Relaxed structures: amorphous Ge32As17Se51

A learned potential made each cell by melting and quenching, and DFT then relaxed it at 0 K.

A cell of the glass, with its volume free (As16Ge31Se49), relaxed in r2SCAN+rVV10:
96
Lattice="13.888 0 0 0 13.888 0 0 0 13.888" pbc="T T T"
Ge 4.67 9.257 0.165
As 6.659 5.611 0.534
Se 13.166 12.956 0.568
As 10.759 2.003 1.085
Ge 10.774 5.545 1.071
As 13.121 2.674 1.241
Se 10.592 7.899 1.207
Ge 0.613 7.471 1.304
Se 7.023 7.885 1.44
Se 8.569 4.355 1.467
Ge 9.582 10.845 1.62
Se 0.393 9.964 1.723
Se 3.028 3.135 1.794
Se 3.052 7.355 1.949
Ge 3.862 0.986 2.015
Se 7.802 12.694 2.008
As 4.05 11.322 2.158
Ge 11.576 12.403 2.35
As 12.721 4.866 2.39
As 2.415 13.047 2.95
Se 10.683 0.691 3.064
Se 5.815 1.421 3.283
Ge 3.312 9.246 3.395
As 6.183 11.42 3.471
Ge 10.285 8.141 3.56
Ge 6.508 7.159 3.655
Se 5.727 4.964 3.788
Ge 8.091 4.184 4.032
Ge 13.654 9.806 3.954
Se 9.177 10.122 3.985
Se 11.465 4.22 4.32
Se 1.279 5.409 4.448
Se 12.912 12.005 4.367
Se 8.677 6.664 4.729
Se 12.358 7.889 4.68
Ge 5.404 13.511 4.769
Se 13.853 1.627 4.905
Se 5.142 8.637 4.9
Se 1.757 9.372 5.214
As 3.05 12.986 5.293
Ge 13.622 3.963 5.441
Se 10.019 12.847 5.669
Se 3.582 2.995 5.832
Ge 2.041 1.247 6.069
Se 6.439 0.57 6.717
Ge 0.993 6.645 6.669
Se 7.09 10.662 6.893
Ge 8.087 12.815 7.032
Ge 10.984 0.415 7.345
Se 10.479 2.675 7.308
Se 3.357 6.33 7.543
Se 13.639 4.624 7.666
Se 11.03 10.216 7.655
As 13.317 13.391 7.865
As 3.143 4.033 8
As 1.08 1.431 8.332
As 12.125 8.191 8.326
Se 5.423 3.577 8.731
Se 9.143 6.559 8.739
Ge 8.605 2.189 8.953
As 6.944 7.399 8.975
Se 9.231 13.524 9.028
Ge 7.513 9.818 9.071
Se 1.402 10.948 9.164
Se 2.9 0.344 9.573
Ge 13.819 9.183 9.811
As 9.843 10.238 9.828
Se 12.464 13.117 10.112
Ge 4.49 2.084 10.316
As 10.511 7.897 10.263
Se 5.746 10.991 10.261
Ge 3.51 9.075 10.427
Se 1.254 7.361 10.684
Se 6.29 0.588 10.836
Se 13.617 2.888 10.995
Se 9.754 2.348 11.149
Ge 11.874 1.337 11.259
Ge 0.794 12.139 11.343
Ge 6.924 7.438 11.429
Se 13.033 10.09 11.943
Se 4.131 3.54 12.081
Se 4.688 7.417 12.23
Se 7.908 5.504 12.349
Se 8.272 9.209 12.375
Se 2.766 10.293 12.567
Ge 6.369 10.721 12.628
Se 11.372 5.423 12.682
Ge 0.971 8.57 12.813
Se 9.815 12.5 12.769
Ge 13.244 4.019 13.077
As 6.393 1.171 13.155
Ge 11.437 0.276 13.415
Ge 2.224 2.616 13.382
Se 1.412 5.08 13.363
Ge 7.525 12.847 13.43
Se 4.352 13.881 13.735

A cell of the glass, with its volume free (As18Ge33Se53), relaxed in r2SCAN+rVV10:
104
Lattice="14.3178 0 0 0 14.3178 0 0 0 14.3178" pbc="T T T"
Se 1.276 2.276 0.131
Se 13.495 12.191 0.437
Se 7.374 10.713 0.579
Se 10.899 9.595 0.666
Se 4.614 2.46 1.084
Se 0.301 5.768 1.284
Ge 6.178 0.69 1.447
Se 2.168 9.835 1.4
Ge 13.61 1.988 1.49
Se 10.621 4.967 1.459
Se 4.795 7.185 1.527
As 6.507 3.902 1.592
Se 8.312 7.456 1.634
Se 9.628 13.174 1.907
Ge 9.319 10.801 1.981
Ge 12.864 4.299 2.053
Se 7.967 2.059 2.194
Ge 4.926 11.35 2.245
As 14.246 9.36 2.346
Se 1.777 13.516 2.503
Ge 2.88 7.979 2.724
Ge 6.474 7.957 3.025
Ge 10.133 6.809 3.121
As 0.659 7.103 3.235
Se 5.664 13.57 3.245
Ge 13.807 0.261 3.456
As 11.58 8.87 3.721
Ge 5.576 4.345 3.885
Se 3.2 4.677 3.938
Ge 2.744 11.735 3.857
Ge 3.254 0.727 3.954
Se 6.257 10.099 3.989
Se 9.473 9.986 4.204
Se 11.328 1.271 4.341
Se 12.749 4.971 4.331
Ge 0.535 10.572 4.419
Se 13.007 12.17 4.628
Se 8.941 3.744 4.925
Se 6.572 6.441 4.992
Se 3.385 8.402 5.039
Se 0.745 1.67 5.115
Se 5.932 2.514 5.333
Ge 11.233 3.421 5.293
Ge 9.054 6.079 5.303
Ge 3.028 6.127 5.86
Se 3.319 13.264 5.886
Se 12.013 8.158 6.031
Ge 10.405 13.83 6.083
Ge 14.067 9.414 6.468
Se 6.585 12.273 6.722
Ge 1.299 14.284 6.727
As 0.764 5.95 6.806
Ge 13.621 12.892 6.885
As 4.219 3.064 6.977
Se 7.507 8.714 7.363
Se 8.704 0.804 7.474
Se 11.737 4.25 7.49
As 4.773 5.441 7.466
Ge 9.99 5.999 7.725
As 5.73 10.278 7.709
Se 12.098 0.079 7.791
Se 1.189 8.089 7.811
Se 13.693 10.944 8.229
Ge 8.109 13.009 8.376
Se 10.02 11.606 8.573
Se 5.793 2.455 8.705
Se 1.609 0.953 8.803
As 1.239 4.588 8.823
Ge 11.258 7.927 8.827
Se 8.258 4.986 8.965
Ge 9.134 9.38 8.994
Ge 9.689 3.068 9.452
As 3.424 5.557 9.521
Ge 3.915 0.165 9.591
As 14.072 6.122 10.125
Ge 6.17 10.825 10.128
Se 6.876 13.109 10.409
Ge 4.559 3.535 10.47
As 1.295 7.867 11.003
Se 7.848 9.416 11.006
Se 8.248 1.852 11.118
Se 0.786 11.991 11.143
As 11.132 6.661 11.29
Ge 3.147 12.603 11.333
Se 11.185 4.177 11.447
Se 4.257 10.414 11.434
Se 3.587 1.7 11.584
Se 12.268 9.913 11.606
Se 6.03 4.852 11.838
As 0 5.017 12.334
Se 9.975 12.575 12.411
Se 9.096 6.881 12.551
As 14.27 1.31 12.688
Se 2.049 6.296 12.686
As 14.07 8.763 12.758
As 7.391 3.154 12.852
Ge 0.664 13.248 13.135
As 12.737 6.734 13.244
Ge 9.524 4.631 13.256
Ge 11.691 11.282 13.483
Se 6.569 14.111 13.605
Se 2.957 13.127 13.736
Se 12.197 1.378 13.958
Ge 8.423 12.766 14.196

A cell of the glass, with its volume free (As16Ge31Se49), relaxed in r2SCAN+rVV10:
96
Lattice="13.7844 0 0 0 13.7844 0 0 0 13.7844" pbc="T T T"
Se 1.272 8.07 0.213
As 3.821 12.923 0.218
Se 1.726 11.783 0.428
Se 12.515 13.374 0.435
As 4.237 4.9 0.593
Se 9.653 2.216 0.915
Ge 7.056 13.236 0.852
As 6.111 3.335 1.021
As 2.9 1.194 1.288
Se 9.201 5.81 1.618
Ge 10.594 0.161 1.692
As 12.934 3.334 1.679
Se 11.011 8.962 1.744
Se 9.187 12.078 1.682
Se 1.325 4.338 1.791
Ge 11.63 6.363 1.832
Se 5.117 11.739 1.916
Ge 8.579 8.238 2.176
Se 4.904 8.485 2.246
Ge 4.786 6.139 2.63
As 4.804 2.038 2.761
As 7.028 0.971 2.938
Se 1.661 0.282 3.146
Ge 8.657 3.823 3.308
Ge 13.413 1.635 3.396
Se 13.45 11.309 3.408
Ge 1.594 9.826 3.483
Se 11.355 0.556 3.939
Ge 11.591 9.969 3.894
Ge 0.889 5.25 4.041
Se 6.685 5.537 4.073
Ge 4.262 12.927 4.109
Se 3.26 5.962 4.427
Se 10.756 4.682 4.557
Se 6.799 13.023 4.657
Se 0.649 8.034 4.94
As 10.073 11.573 5.06
Ge 5.278 3.822 5.269
As 12.097 7.993 5.259
Se 3.462 10.742 5.323
Se 0.33 2.668 5.458
Se 7.52 2.812 6.08
Ge 12.007 3.602 6.24
Se 8.488 10.276 6.276
Ge 8.543 6.547 6.511
Ge 6.499 0.775 6.565
Se 4.099 0.967 6.562
Se 13.657 12.888 6.584
Ge 11.719 11.526 6.9
Ge 5.086 5.348 7.309
Se 12.015 9.115 7.437
Se 12.764 5.475 7.492
Se 10.935 1.937 7.567
Se 6.363 7.377 7.56
Se 2.683 5.839 7.663
Ge 9.564 8.6 7.699
Ge 3.386 11.175 7.708
Ge 12.534 0.314 8.336
Se 5.633 10.609 8.299
As 2.913 13.562 8.328
Se 9.11 4.972 8.429
Se 7.695 0.093 8.457
As 2.474 3.584 8.508
Se 1.985 9.506 8.765
Se 11.086 12.338 9.047
Ge 11.162 6.138 9.297
As 0.122 3.288 9.419
Se 5.856 3.977 9.364
Ge 6.19 12.465 9.637
Ge 7.451 6.044 10.036
Se 0.211 0.957 10.103
Se 9.537 8.913 10.086
Se 4.219 13.67 10.305
Ge 3.731 4.429 10.408
Se 0.592 6.275 10.583
As 1.16 10.749 10.687
Ge 7.23 9.325 10.852
Ge 7.89 2.359 11.055
Se 3.894 6.718 11.124
Se 12.858 9.687 11.142
Se 10.044 1.032 11.228
Se 7.493 11.798 11.434
Ge 10.986 4.631 11.548
As 0.557 4.108 11.715
Se 8.594 4.635 12.004
Se 2.792 3.179 12.201
Ge 13.482 7.667 12.265
Se 4.532 9.992 12.377
As 5.604 6.141 12.719
Ge 11.114 2.438 12.752
Ge 2.218 9.926 12.807
Se 5.957 1.961 12.864
Se 11.414 6.699 13.03
As 13.331 1.733 13.536
Se 7.88 9.076 13.596
Ge 5.617 8.383 13.779

A cell of the glass, with its volume free (As18Ge33Se53), relaxed in r2SCAN+rVV10:
104
Lattice="14.3421 0 0 0 14.3421 0 0 0 14.3421" pbc="T T T"
Se 13.262 1.214 0.256
As 11.723 5.526 0.443
Ge 11.759 8.074 0.363
Se 7.119 4.634 0.453
Ge 5.634 2.782 0.639
Se 2.371 8.646 0.748
As 7.278 10.541 0.99
Ge 0.81 10.613 1.035
Se 5.204 11.849 1.282
Se 7.129 1.15 1.483
Se 10.287 2.659 1.885
Se 9.352 7.173 1.943
As 13.522 5.655 2.17
As 12.745 11.769 2.169
Se 4.195 3.862 2.339
Ge 12.234 1.425 2.388
Ge 6.25 5.29 2.616
As 13.285 8.088 2.603
Ge 5.895 13.744 2.572
Ge 7.681 8.757 2.716
Se 5.556 7.565 2.794
As 0.281 13.106 3.097
Se 11.34 13.621 3.13
Se 3.758 0.223 3.183
Se 1.87 11.269 3.17
Se 13.936 2.421 3.704
Ge 11.17 7.43 3.679
Ge 9.892 3.817 3.973
Se 12.103 5.223 4.152
Ge 4.431 2.263 4.255
Se 7.545 13.253 4.256
Se 8.688 9.857 4.552
Se 4.929 10.693 4.676
As 7.1 4.844 4.879
As 6.8 2.389 5.017
Ge 0.439 9.784 5.003
Se 10.347 1.748 5.244
Ge 13.183 12.827 5.236
As 9.699 7.933 5.61
Se 2.25 8.126 5.575
Ge 13.754 1.032 5.651
As 4.822 5.644 5.699
Se 1.329 4.696 5.784
Ge 6.13 12.292 5.931
Ge 2.851 2.903 6.071
Ge 4.204 9.17 6.347
Se 1.717 0.839 6.421
Se 1.081 11.847 6.474
Se 5.871 7.493 6.813
Se 4.68 13.993 6.78
Ge 13.371 8.534 7.089
Se 10.958 9.185 7.183
Ge 10.707 2.773 7.321
Se 9.895 4.989 7.254
As 6.561 2.893 7.432
Se 13.115 2.525 7.521
As 4.407 4.03 7.589
Se 7.553 11.474 7.651
Se 13.213 6.229 8.006
Ge 1.089 5.472 8.065
Se 3.76 10.484 8.286
As 6.139 0.616 8.443
Se 12.642 13.099 8.646
Ge 0.26 11.582 8.685
Se 9.598 1.492 8.935
Se 2.631 7.036 9.026
Ge 14.32 0.705 9.141
Ge 5.922 10.607 9.187
Ge 8.626 5.615 9.306
Se 13.973 9.451 9.313
Se 4.172 1.182 9.766
Se 1.405 3.781 9.771
Se 6.777 8.53 10.005
Se 1.787 12.795 10.037
Se 10.396 10.786 10.088
As 10.701 6.773 10.309
Ge 8.918 3.314 10.438
Ge 2.998 5.344 10.646
Se 5.365 4.841 10.733
Ge 11.712 12.621 10.846
As 11.993 4.784 11.016
Se 13.215 1.359 11.283
Se 5.83 11.805 11.278
Ge 5.29 2.561 11.352
Se 2.547 9.483 11.475
As 11.005 0.57 11.584
Se 7.479 1.868 11.799
Ge 7.122 9.878 11.935
Ge 9.553 9.909 12.111
Se 10.383 3.578 12.345
Se 13.497 11.708 12.325
Ge 0.927 13.592 12.322
Se 9.727 7.507 12.409
Se 13.639 7.799 12.533
Ge 1.672 7.902 12.918
As 13.402 5.413 13.001
Se 2.654 5.75 12.965
Se 4.03 2.151 13.353
Ge 3.712 10.419 13.47
Se 6.388 8.793 13.941
As 11.131 0.253 14.03
Se 10.02 11.186 14.055
Se 2.183 12.382 14.197
Ge 12.109 12.392 14.21

A cell of the glass, with its volume free (As16Ge31Se49), relaxed in r2SCAN+rVV10:
96
Lattice="13.8442 0 0 0 13.8442 0 0 0 13.8442" pbc="T T T"
As 12.69 4.374 0.231
As 8.326 5.17 0.222
Se 13.126 8.284 0.447
Ge 5.987 6.121 0.482
Se 11.828 11.558 0.511
Se 6.844 0.733 0.925
As 1.159 4.946 0.857
Se 9.443 7.192 0.885
As 1.42 7.425 1.02
Se 8.49 10.984 1.01
Ge 11.744 6.467 1.128
Ge 6.487 12.197 1.134
Se 5.953 8.375 1.203
Ge 9.763 13.218 1.308
Ge 13.36 13.053 1.64
Se 4.658 4.688 1.835
Se 3.086 1.331 2.17
Ge 5.317 0.709 2.827
Se 1.236 11.911 2.753
Se 11.937 0.407 3.11
Se 5.425 12.2 3.24
As 0.408 3.134 3.434
Se 12.179 6.192 3.473
Ge 1.393 7.492 3.533
Ge 7.557 3.441 3.61
Se 11.745 10.318 3.739
As 11.891 3.82 3.774
As 2.296 13.749 3.931
Ge 4.732 5.834 3.982
Ge 9.8 8.506 3.956
Se 3.748 7.992 4.053
Se 9.12 13.034 4.428
Ge 1.365 5.168 4.495
Se 6.976 5.76 4.61
Se 6.002 1.833 4.737
Se 7.626 9.45 4.731
Ge 0.171 9.512 4.859
As 11.415 12.5 4.924
As 0.42 1.19 5.051
Se 3.44 4.336 5.29
Se 9.225 2.947 5.498
Ge 8.128 11.375 5.932
Ge 12.535 3.566 6.248
Se 10.322 7.574 6.234
Se 4.29 11.089 6.152
Ge 12.732 7.809 6.316
Se 0.177 5.61 6.584
As 2.267 1.495 6.674
As 6.087 12.587 6.782
Se 0.23 11.801 7.021
Ge 8.663 1.014 7.109
Ge 8.605 4.679 7.241
Se 10.007 11.348 7.415
Se 11.093 0.792 7.849
Se 11.106 4.825 7.976
As 2.07 13.204 8.042
Se 2.24 8.462 8.107
Ge 4.191 9.745 8.09
Se 5.952 8.173 8.161
As 0.882 2.602 8.438
Ge 9.973 9.139 8.615
Ge 0.576 10.063 8.61
Se 12.794 8.343 8.698
Se 4.196 4.957 8.902
Se 4.653 1.298 9.022
Se 8.322 2.76 9.032
Ge 10.709 2.743 9.073
Ge 6.37 11.798 9.121
Ge 7.53 9.641 9.268
Ge 3.047 2.963 9.565
Se 0.753 0.535 9.692
Se 4.182 11.224 9.942
Se 7.595 6.121 10.157
Se 7.437 13.571 10.234
As 12.269 12.148 10.316
Ge 5.681 4.865 10.718
Se 0.71 6.017 10.813
Se 0.548 11.021 10.796
Se 12.045 2.754 11.045
Se 10.655 10.51 11.069
Se 10.759 6.558 11.346
Ge 5.318 0.806 11.36
As 9.049 4.859 11.625
Se 3.948 8.326 11.628
Ge 12.555 5.032 11.705
Se 7.714 9.191 11.711
Se 2.557 2.712 11.916
Se 6.332 3.097 12.117
Ge 8.64 11.845 12.087
Ge 2.116 4.965 12.446
As 4.387 6.135 12.389
Ge 12.112 13.201 12.576
Se 9.977 0.372 12.679
Ge 5.68 9.371 12.899
Se 4.965 11.603 13.253
Se 0.122 0.529 13.608

A cell of the glass, with its volume free (As18Ge33Se53), relaxed in r2SCAN+rVV10:
104
Lattice="14.3088 0 0 0 14.3088 0 0 0 14.3088" pbc="T T T"
Se 3.955 7.165 0.442
Se 3.001 13.844 0.421
Se 1.029 4.562 0.461
Se 6.682 11.88 0.555
Ge 12.459 13.257 0.626
Se 13.733 0.979 0.88
Ge 3.389 4.876 0.854
As 5.882 9.668 1.111
Ge 2.727 11.601 1.126
Se 11.901 5.278 1.318
Ge 10.382 7.162 1.393
Se 0.336 8.37 1.38
Ge 14.101 6.084 1.883
As 9.531 10.303 1.982
Ge 1.21 14.154 1.951
Se 7.347 0.833 2.393
Se 8.283 6.565 2.395
Se 0.791 11.886 2.511
Ge 7.651 8.846 2.646
As 11.443 8.982 2.682
Ge 4.351 10.747 2.694
Ge 6.995 12.797 2.735
Ge 4.381 1.708 2.824
Se 4.293 4.234 2.893
Se 12.209 12.505 2.904
As 10.191 13.801 3.087
Ge 0.04 2.853 3.543
Se 1.884 1.149 3.842
As 8.955 11.814 3.882
Se 5.012 12.596 4
Se 2.913 9.661 4.205
Ge 13.968 6.047 4.43
Ge 7.244 1.25 4.773
Ge 11.596 7.984 5.022
Se 7.039 9.179 4.988
Se 12.702 1.795 5.121
Se 9.275 2.465 5.147
Se 11.709 5.554 5.072
Se 5.061 1.836 5.267
Se 14.011 8.257 5.315
Se 1.124 4.426 5.43
Se 3.94 6.626 5.359
As 10.202 0.227 5.475
Ge 4.716 8.797 5.459
Se 7.409 4.898 5.831
Se 7.954 13.624 5.962
As 14.066 0.189 6.247
Se 12.676 11.452 6.785
Ge 5.496 5.736 6.926
Se 10.345 8.735 6.874
Se 2.204 12.53 6.992
Ge 13.715 3.829 7.292
Se 1.056 1.693 7.749
Se 5.274 9.829 7.666
Se 4.07 3.956 7.783
Ge 8.557 4.038 7.846
As 12.252 13.638 7.794
Ge 0.346 11.515 8.102
Se 5.601 13.515 8.298
Se 7.712 1.692 8.476
Ge 11.827 7.513 8.471
Ge 6.439 7.386 8.68
Se 1.014 9.272 8.668
Ge 3.573 12.487 8.948
Se 0.484 5.071 9.171
As 11.246 3.103 9.335
Se 8.841 11.141 9.403
As 3.796 10.1 9.603
Se 7.1 5.031 9.743
Se 9.807 6.818 9.691
Ge 4.677 4.888 9.824
As 13.565 12.933 9.803
Ge 0.759 0.551 9.9
Ge 6.983 12.425 9.932
Se 4.424 7.192 10.167
Ge 13.336 3.778 10.495
Ge 7.691 9.138 10.631
Ge 8.387 1.664 10.705
As 12.326 9.28 10.733
Se 2.763 13.856 10.829
As 10.787 1.173 10.862
Ge 10.368 4.836 10.947
As 0.477 9.587 11.041
Ge 5.054 1.358 11.084
Se 5.641 10.829 11.171
Se 3.355 3.682 11.399
Se 0.161 1.991 11.666
Se 7.291 14.025 11.724
Se 1.143 7.402 11.842
Ge 8.35 3.787 12.129
Se 12.358 4.966 12.305
As 11.448 10.779 12.574
As 12.145 8.456 13.029
Se 8.454 9.267 13.087
Se 6.693 5.236 13.185
As 9.909 7.39 13.228
As 11.205 1.792 13.275
Ge 4.755 3.856 13.361
Se 2.636 10.392 13.391
Se 5.425 1.613 13.518
Se 13.534 11.715 13.47
Se 10.398 13.878 13.94
Ge 1.964 8.183 13.962
Se 9.316 2.975 14.159
